Relaxed structures: Fm-3m Fe3Si(111) on I4/mmm Pa(101)

5 cells of Fe3Si(111) on 7 of Pa(101), with [10-1] along [010]; the film is strained by +2.7% and −1.4% in the plane and −0.8% along its normal. The learned potential PET-MAD placed the film on the substrate, for up to three pairs of terminations. DFT then relaxed up to 6 Å on each side of the interface, with the rest of the substrate held and the rest of the film rigid, and the same atoms of each slab alone.

The strained slab of Fm-3m Fe3Si(111) alone (60 Fe and 20 Si atoms), relaxed in r2SCAN+rVV10:
80
Lattice="-2.3975 3.0901 0 -15.1383 -9.2702 0 0 0 25.6" pbc="T T F"
Fe -12.923 -6.688 6.748
Fe -11.334 -2.98 6.748
Fe -7.347 -2.362 6.748
Fe -3.361 -1.744 6.748
Fe -1.771 1.964 6.748
Fe -15.075 -5.882 7.628
Fe -11.088 -5.264 7.628
Fe -9.499 -1.556 7.628
Fe -5.513 -0.938 7.628
Fe -1.526 -0.32 7.628
Fe -14.831 -8.168 8.173
Fe -13.242 -4.46 8.173
Fe -9.255 -3.842 8.173
Fe -5.268 -3.224 8.173
Fe -3.679 0.484 8.173
Si -12.987 -6.738 9.201
Si -11.398 -3.03 9.201
Si -7.411 -2.412 9.201
Si -3.424 -1.794 9.201
Si -1.835 1.914 9.201
Fe -15.137 -5.932 9.975
Fe -11.15 -5.314 9.975
Fe -9.561 -1.606 9.975
Fe -5.574 -0.988 9.975
Fe -1.588 -0.37 9.975
Fe -14.895 -8.219 10.765
Fe -13.306 -4.511 10.765
Fe -9.319 -3.893 10.765
Fe -7.73 -0.185 10.765
Fe -3.743 0.433 10.765
Fe -13.064 -6.798 11.585
Fe -11.475 -3.09 11.585
Fe -7.488 -2.472 11.585
Fe -3.502 -1.854 11.585
Fe -1.912 1.854 11.585
Si -15.226 -6 12.398
Si -11.239 -5.382 12.398
Si -9.65 -1.674 12.398
Si -5.663 -1.056 12.398
Si -1.677 -0.438 12.398
Fe -14.956 -8.266 13.202
Fe -13.367 -4.558 13.202
Fe -9.38 -3.94 13.202
Fe -7.791 -0.232 13.202
Fe -3.804 0.386 13.202
Fe -13.098 -6.824 14.005
Fe -11.508 -3.116 14.005
Fe -7.522 -2.498 14.005
Fe -3.535 -1.88 14.005
Fe -1.946 1.828 14.005
Fe -15.226 -6 14.809
Fe -11.239 -5.382 14.809
Fe -9.65 -1.674 14.809
Fe -5.663 -1.056 14.809
Fe -1.677 -0.438 14.809
Si -14.956 -8.266 15.612
Si -13.367 -4.558 15.612
Si -9.38 -3.94 15.612
Si -7.791 -0.232 15.612
Si -3.804 0.386 15.612
Fe -13.098 -6.824 16.416
Fe -11.508 -3.116 16.416
Fe -7.522 -2.498 16.416
Fe -3.535 -1.88 16.416
Fe -1.946 1.828 16.416
Fe -15.226 -6 17.219
Fe -11.239 -5.382 17.219
Fe -9.65 -1.674 17.219
Fe -5.663 -1.056 17.219
Fe -1.677 -0.438 17.219
Fe -14.956 -8.266 18.023
Fe -13.367 -4.558 18.023
Fe -9.38 -3.94 18.023
Fe -7.791 -0.232 18.023
Fe -3.804 0.386 18.023
Si -13.098 -6.824 18.826
Si -11.508 -3.116 18.826
Si -7.522 -2.498 18.826
Si -3.535 -1.88 18.826
Si -1.946 1.828 18.826

The strained slab of Fm-3m Fe3Si(111) alone (60 Fe and 20 Si atoms), relaxed in r2SCAN+rVV10:
80
Lattice="-2.3975 3.0901 0 -15.1383 -9.2702 0 0 0 25.6" pbc="T T F"
Fe -15.399 -5.971 6.849
Fe -11.413 -5.353 6.849
Fe -9.824 -1.644 6.849
Fe -5.837 -1.026 6.849
Fe -1.85 -0.408 6.849
Fe -15.148 -8.251 7.618
Fe -13.559 -4.543 7.618
Fe -9.572 -3.924 7.618
Fe -5.586 -3.306 7.618
Fe -3.997 0.402 7.618
Si -13.295 -6.812 8.314
Si -11.706 -3.104 8.314
Si -7.719 -2.486 8.314
Si -3.732 -1.868 8.314
Si -2.143 1.84 8.314
Fe -15.422 -5.988 9.144
Fe -11.435 -5.37 9.144
Fe -9.846 -1.662 9.144
Fe -5.859 -1.044 9.144
Fe -1.873 -0.425 9.144
Fe -15.164 -8.263 10.004
Fe -13.574 -4.555 10.004
Fe -9.588 -3.937 10.004
Fe -5.601 -3.319 10.004
Fe -4.012 0.389 10.004
Fe -13.319 -6.832 10.767
Fe -11.73 -3.124 10.767
Fe -7.743 -2.506 10.767
Fe -3.757 -1.888 10.767
Fe -2.167 1.821 10.767
Si -15.445 -6.006 11.565
Si -11.459 -5.388 11.565
Si -9.87 -1.68 11.565
Si -5.883 -1.062 11.565
Si -1.896 -0.444 11.565
Fe -15.179 -8.275 12.398
Fe -13.59 -4.567 12.398
Fe -9.603 -3.949 12.398
Fe -5.616 -3.331 12.398
Fe -4.027 0.377 12.398
Fe -13.32 -6.833 13.202
Fe -11.731 -3.125 13.202
Fe -7.744 -2.507 13.202
Fe -3.758 -1.889 13.202
Fe -2.169 1.819 13.202
Fe -15.448 -6.009 14.005
Fe -11.462 -5.391 14.005
Fe -9.873 -1.683 14.005
Fe -5.886 -1.065 14.005
Fe -1.899 -0.447 14.005
Si -15.179 -8.275 14.809
Si -13.59 -4.567 14.809
Si -9.603 -3.949 14.809
Si -5.616 -3.331 14.809
Si -4.027 0.377 14.809
Fe -13.32 -6.833 15.612
Fe -11.731 -3.125 15.612
Fe -7.744 -2.507 15.612
Fe -3.758 -1.889 15.612
Fe -2.169 1.819 15.612
Fe -15.448 -6.009 16.416
Fe -11.462 -5.391 16.416
Fe -9.873 -1.683 16.416
Fe -5.886 -1.065 16.416
Fe -1.899 -0.447 16.416
Fe -15.179 -8.275 17.219
Fe -13.59 -4.567 17.219
Fe -9.603 -3.949 17.219
Fe -5.616 -3.331 17.219
Fe -4.027 0.377 17.219
Si -13.32 -6.833 18.023
Si -11.731 -3.125 18.023
Si -7.744 -2.507 18.023
Si -3.758 -1.889 18.023
Si -2.169 1.819 18.023
Fe -15.448 -6.009 18.826
Fe -11.462 -5.391 18.826
Fe -9.873 -1.683 18.826
Fe -5.886 -1.065 18.826
Fe -1.899 -0.447 18.826

The strained slab of Fm-3m Fe3Si(111) alone (60 Fe and 20 Si atoms), relaxed in r2SCAN+rVV10:
80
Lattice="-2.3975 3.0901 0 -15.1383 -9.2702 0 0 0 25.6" pbc="T T F"
Si -15.001 -5.443 6.952
Si -11.014 -4.825 6.952
Si -7.028 -4.207 6.952
Si -5.439 -0.499 6.952
Si -1.452 0.119 6.952
Fe -14.755 -7.727 7.419
Fe -13.165 -4.019 7.419
Fe -9.179 -3.401 7.419
Fe -5.192 -2.783 7.419
Fe -3.603 0.925 7.419
Fe -16.9 -6.916 8.281
Fe -12.914 -6.298 8.281
Fe -11.325 -2.59 8.281
Fe -7.338 -1.972 8.281
Fe -3.351 -1.354 8.281
Fe -15.069 -5.493 9.245
Fe -11.082 -4.875 9.245
Fe -7.096 -4.257 9.245
Fe -5.507 -0.549 9.245
Fe -1.52 0.069 9.245
Si -14.811 -7.769 9.951
Si -13.222 -4.061 9.951
Si -9.235 -3.443 9.951
Si -5.249 -2.825 9.951
Si -3.66 0.883 9.951
Fe -12.959 -6.333 10.745
Fe -11.37 -2.625 10.745
Fe -7.384 -2.007 10.745
Fe -3.397 -1.389 10.745
Fe -1.808 2.319 10.745
Fe -15.105 -5.523 11.615
Fe -11.119 -4.905 11.615
Fe -7.132 -4.287 11.615
Fe -5.543 -0.579 11.615
Fe -1.556 0.039 11.615
Fe -14.852 -7.801 12.398
Fe -13.263 -4.093 12.398
Fe -9.277 -3.475 12.398
Fe -5.29 -2.857 12.398
Fe -3.701 0.851 12.398
Si -12.994 -6.359 13.202
Si -11.405 -2.651 13.202
Si -7.418 -2.033 13.202
Si -3.431 -1.415 13.202
Si -1.842 2.293 13.202
Fe -15.122 -5.535 14.005
Fe -11.135 -4.917 14.005
Fe -7.149 -4.299 14.005
Fe -5.559 -0.591 14.005
Fe -1.573 0.027 14.005
Fe -14.852 -7.801 14.809
Fe -13.263 -4.093 14.809
Fe -9.277 -3.475 14.809
Fe -5.29 -2.857 14.809
Fe -3.701 0.851 14.809
Fe -12.994 -6.359 15.612
Fe -11.405 -2.651 15.612
Fe -7.418 -2.033 15.612
Fe -3.431 -1.415 15.612
Fe -1.842 2.293 15.612
Si -15.122 -5.535 16.416
Si -11.135 -4.917 16.416
Si -7.149 -4.299 16.416
Si -5.559 -0.591 16.416
Si -1.573 0.027 16.416
Fe -14.852 -7.801 17.219
Fe -13.263 -4.093 17.219
Fe -9.277 -3.475 17.219
Fe -5.29 -2.857 17.219
Fe -3.701 0.851 17.219
Fe -12.994 -6.359 18.023
Fe -11.405 -2.651 18.023
Fe -7.418 -2.033 18.023
Fe -3.431 -1.415 18.023
Fe -1.842 2.293 18.023
Fe -15.122 -5.535 18.826
Fe -11.135 -4.917 18.826
Fe -7.149 -4.299 18.826
Fe -5.559 -0.591 18.826
Fe -1.573 0.027 18.826
